Relaxed surfaces of In (Cmcm)

Miller indices refer to the conventional cell with roughly a = 3.1 Å, b = 10.4 Å, c = 3.2 Å. A slab's termination, or an adsorbate's site, needn't be the most stable one. Unless it was free, the lattice is the bulk crystal's, which may come from another functional.

A (021) slab (In12), relaxed in r2SCAN+rVV10:
12
Lattice="3.0803 0 0 -1.5401 6.1321 0 0 0 28.1867" pbc="T T F"
In 0.052 0.57 7.157
In 1.56 3.527 7.22
In 0.024 2.421 9.901
In 1.557 5.365 9.969
In 0.033 1.078 12.729
In 0.005 4.251 12.654
In -0.005 2.637 15.532
In -0.033 5.81 15.457
In 1.523 1.523 18.218
In -0.024 4.467 18.285
In 1.489 0.186 21.029
In 1.52 3.361 20.967

A (110) slab (In12), relaxed in r2SCAN+rVV10 with the first 4 atoms held:
12
Lattice="3.2496 0 0 0 5.4236 0 0 0 29.8821" pbc="T T F"
In 2.437 2.366 13.077
In 0.812 4.982 13.852
In 2.437 1.491 16.03
In 0.812 4.107 16.805
In 2.437 3.884 7.149
In 0.812 1.177 7.786
In 2.437 3.123 10.119
In 0.812 0.351 10.836
In 2.437 0.699 19.046
In 0.812 3.351 19.763
In 2.437 5.297 22.096
In 0.812 2.589 22.733

A (081) slab (In30), relaxed in r2SCAN+rVV10:
30
Lattice="3.0803 0 0 -1.5401 13.9999 0 0 0 32.9305" pbc="T T F"
In 0.02 0.972 7.541
In 0.017 3.907 8.589
In 0.026 12.567 9.09
In 0.015 6.909 9.483
In 1.56 1.555 10.407
In 0.009 9.881 10.562
In 1.552 4.575 11.42
In 0.011 12.967 12.144
In 1.545 7.544 12.391
In 1.556 2.115 13.434
In 1.548 10.512 13.495
In 1.541 5.155 14.5
In 1.545 13.689 14.919
In 1.544 8.142 15.541
In -0.002 2.854 16.281
In 1.542 11.146 16.65
In -0.004 5.858 17.389
In -0.005 0.31 18.011
In -0.001 8.845 18.43
In -0.007 3.488 19.435
In -0.015 11.885 19.496
In -0.005 6.455 20.539
In 1.529 1.033 20.787
In -0.012 9.425 21.511
In 1.531 4.119 22.369
In -0.02 12.445 22.523
In 1.526 7.091 23.448
In 1.515 1.433 23.84
In 1.523 10.093 24.342
In 1.52 13.027 25.39

A (331) slab (In30), relaxed in r2SCAN+rVV10 with the first 10 atoms held:
30
Lattice="5.4236 0 0 -0.8747 10.1862 0 0 0 27.8012" pbc="T T F"
In 2.366 5.488 11.881
In -0.441 7.267 12.151
In 2.366 2.378 12.823
In 4.982 4.158 13.094
In 1.491 9.454 13.765
In 4.982 1.048 14.036
In 1.491 6.344 14.708
In 4.107 8.124 14.978
In 1.491 3.234 15.65
In 4.107 5.014 15.92
In 1.89 2.639 7.34
In 4.588 1.162 7.463
In 3.383 8.079 8.202
In 0.751 9.609 8.311
In 3.131 4.953 8.892
In 0.483 6.507 9.214
In 3.074 1.641 10.116
In 0.285 3.408 10.079
In 2.287 8.598 11.03
In 0.306 0.213 11.112
In 1.618 0.102 16.69
In 4.186 1.904 16.771
In 0.765 7.094 17.722
In 3.399 8.86 17.686
In 0.567 3.995 18.587
In 3.343 5.548 18.909
In 0.299 0.893 19.49
In 3.091 2.423 19.599
In 1.885 9.34 20.338
In 4.583 7.863 20.461

A (152) slab (In28), relaxed in r2SCAN+rVV10 with the first 12 atoms held:
28
Lattice="6.3226 0 0 0.1695 6.963 0 0 0 30.0792" pbc="T T F"
In 2.447 4.408 11.899
In 5.526 5.091 12.268
In 1.528 0.188 13.082
In 4.607 0.871 13.45
In 0.777 2.932 14.264
In 3.856 3.615 14.633
In 6.349 5.675 15.447
In 3.106 6.359 15.815
In 5.43 1.456 16.629
In 2.186 2.139 16.997
In 4.679 4.199 17.811
In 1.436 4.883 18.18
In 6.004 0.704 7.416
In 2.812 1.01 7.531
In 4.963 3.324 8.469
In 1.764 3.715 8.676
In 4.225 5.937 9.503
In 1.026 6.416 9.939
In 3.282 1.67 10.746
In 6.374 2.269 11.066
In 3.662 0.058 19.013
In 0.431 0.657 19.333
In 2.857 2.874 20.14
In 5.98 3.354 20.576
In 2.119 5.575 21.404
In 5.243 5.966 21.61
In 0.902 1.317 22.548
In 4.032 1.623 22.663

A (121) slab (In30), relaxed in r2SCAN+rVV10 with the first 10 atoms held:
30
Lattice="4.4775 0 0 -0.2393 11.3209 0 0 0 28.7672" pbc="T T F"
In 0.709 2.421 12.305
In 4.008 5.369 12.355
In 1.769 7.64 13.331
In 0.59 10.588 13.382
In 3.068 1.538 14.358
In 1.888 4.486 14.409
In 4.127 6.757 15.385
In 2.948 9.705 15.436
In 0.949 0.655 16.412
In 4.247 3.603 16.463
In 2.771 2.47 7.282
In 3.35 10.8 7.589
In 0.48 4.488 7.977
In 3.616 7.424 8.104
In 1.272 9.417 9.208
In 0.739 1.323 9.382
In 2.891 3.417 10.292
In 1.624 6.286 10.259
In 3.006 0.071 11.242
In 3.812 8.452 11.291
In 1.95 5.952 17.525
In 0.905 8.893 17.476
In 2.065 2.606 18.475
In 3.093 11.058 18.508
In 4.217 4.701 19.385
In 3.445 7.928 19.559
In 1.101 9.921 20.663
In -0.002 1.535 20.79
In 1.366 6.544 21.178
In 2.185 3.553 21.485

A (221) slab (In24), relaxed in r2SCAN+rVV10 with the first 8 atoms held:
24
Lattice="5.4236 0 0 -0.8747 7.1387 0 0 0 29.1618" pbc="T T F"
In 2.366 3.023 12.548
In -0.441 4.823 12.581
In 2.366 0.065 13.892
In 4.982 1.865 13.925
In 1.491 4.245 15.237
In 4.107 6.045 15.27
In 1.491 1.287 16.581
In 4.107 3.086 16.614
In 2.058 2.695 7.19
In 4.742 1.217 7.378
In 3.465 5.162 8.316
In 0.83 6.696 8.447
In 0.464 3.695 9.756
In 3.257 1.926 10.012
In 0.44 0.609 11.158
In 2.363 5.974 11.211
In 4.111 0.136 17.95
In 0.61 5.501 18.004
In 3.217 4.184 19.15
In 0.586 2.415 19.405
In -0.655 6.553 20.715
In 3.009 0.948 20.846
In 1.732 4.892 21.784
In 4.415 3.414 21.972

A (130) slab (In28), relaxed in r2SCAN+rVV10 with the first 14 atoms held:
28
Lattice="3.2496 0 0 0 13.9128 0 0 0 30.4588" pbc="T T F"
In 0.812 3.066 11.775
In 0.812 10.022 11.775
In 2.437 5.937 12.266
In 2.437 12.893 12.266
In 0.812 1.02 14.078
In 0.812 7.976 14.078
In 2.437 3.891 14.569
In 2.437 10.847 14.569
In 0.812 5.93 16.381
In 0.812 12.887 16.381
In 2.437 1.845 16.871
In 2.437 8.801 16.871
In 0.812 3.884 18.683
In 0.812 10.841 18.683
In 0.812 7.295 7.169
In 2.437 10.068 7.689
In 2.437 3.109 7.861
In 0.812 12.135 9.44
In 0.812 5.227 9.51
In 2.437 0.908 9.885
In 2.437 7.998 10
In 2.437 6.784 19.13
In 2.437 13.688 19.129
In 0.812 1.749 21.136
In 2.437 9.971 21.234
In 2.437 4.465 21.498
In 0.812 12.685 21.849
In 0.812 7.288 21.886

A (172) slab (In30), relaxed in r2SCAN+rVV10 with the first 10 atoms held:
30
Lattice="6.9651 0 0 2.5707 7.2348 0 0 0 28.9709" pbc="T T F"
In 4.312 4.477 12.335
In 2.345 0.518 12.504
In 1.587 3.478 13.368
In 9.157 6.754 13.537
In 5.828 2.479 14.401
In 6.432 5.755 14.57
In 3.104 1.48 15.434
In 3.708 4.756 15.603
In 0.379 0.481 16.467
In 7.948 3.757 16.636
In 1.442 2.706 7.242
In 8.772 5.807 7.614
In 5.73 1.552 8.234
In 6.057 4.702 8.423
In 2.935 0.447 8.93
In 3.486 3.71 9.417
In 2.901 6.712 10.358
In 7.773 2.696 10.49
In 7.036 5.648 11.263
In 5.008 1.576 11.425
In 7.252 6.658 17.546
In 5.224 2.586 17.708
In 4.488 5.538 18.481
In 2.394 1.522 18.613
In 1.809 4.524 19.554
In 6.755 0.552 20.041
In 6.203 3.532 20.548
In 6.53 6.682 20.737
In 3.489 2.427 21.357
In 3.853 5.528 21.729

A (351) slab (In30), relaxed in r2SCAN+rVV10 with the first 12 atoms held:
30
Lattice="6.3226 0 0 -2.0625 9.2939 0 0 0 27.4606" pbc="T T F"
In 6.277 0.19 11.432
In -0.535 6.548 11.599
In 2.544 6.841 12.318
In 4.117 3.905 12.485
In 0.874 4.198 13.204
In 2.447 1.262 13.371
In 5.526 1.555 14.09
In -1.285 7.913 14.257
In 1.794 8.206 14.976
In 3.367 5.27 15.143
In 0.124 5.563 15.861
In 1.697 2.627 16.028
In 5.354 0.872 7.532
In 2.186 1.264 7.887
In 1.59 7.645 8.064
In -0.02 5.137 8.827
In -1.466 7.885 8.859
In 3.108 5.417 9.65
In 4.658 2.714 9.759
In 1.444 2.845 10.497
In 1.15 9.233 10.737
In 4.761 2.877 16.723
In -1.856 9.265 16.964
In 3.316 0.102 17.702
In 2.803 6.693 17.81
In 1.055 4.225 18.601
In -0.391 6.974 18.634
In 4.321 4.465 19.396
In 5.787 1.552 19.573
In 2.619 1.944 19.929

A (132) slab (In24), relaxed in r2SCAN+rVV10:
24
Lattice="6.3226 0 0 -3.1517 6.2015 0 0 0 29.2261" pbc="T T F"
In 2.729 1.925 7.211
In -0.404 1.268 7.46
In 2.028 4.648 8.531
In -1.061 5.38 8.467
In 4.576 2.707 9.855
In 1.389 1.978 10.139
In 0.791 6.111 11.055
In -2.448 5.445 11.375
In 0.08 3.426 12.512
In 3.176 2.752 12.766
In 5.606 0.736 13.775
In 2.38 0.057 14.046
In 1.711 4.317 15.18
In -1.515 3.638 15.451
In 0.914 1.622 16.461
In 4.01 0.948 16.714
In 3.387 5.13 17.852
In 0.148 4.465 18.171
In 2.701 2.395 19.087
In -0.486 1.667 19.371
In -1.089 5.928 20.695
In 2 5.196 20.76
In 4.495 3.106 21.767
In 1.362 2.449 22.015
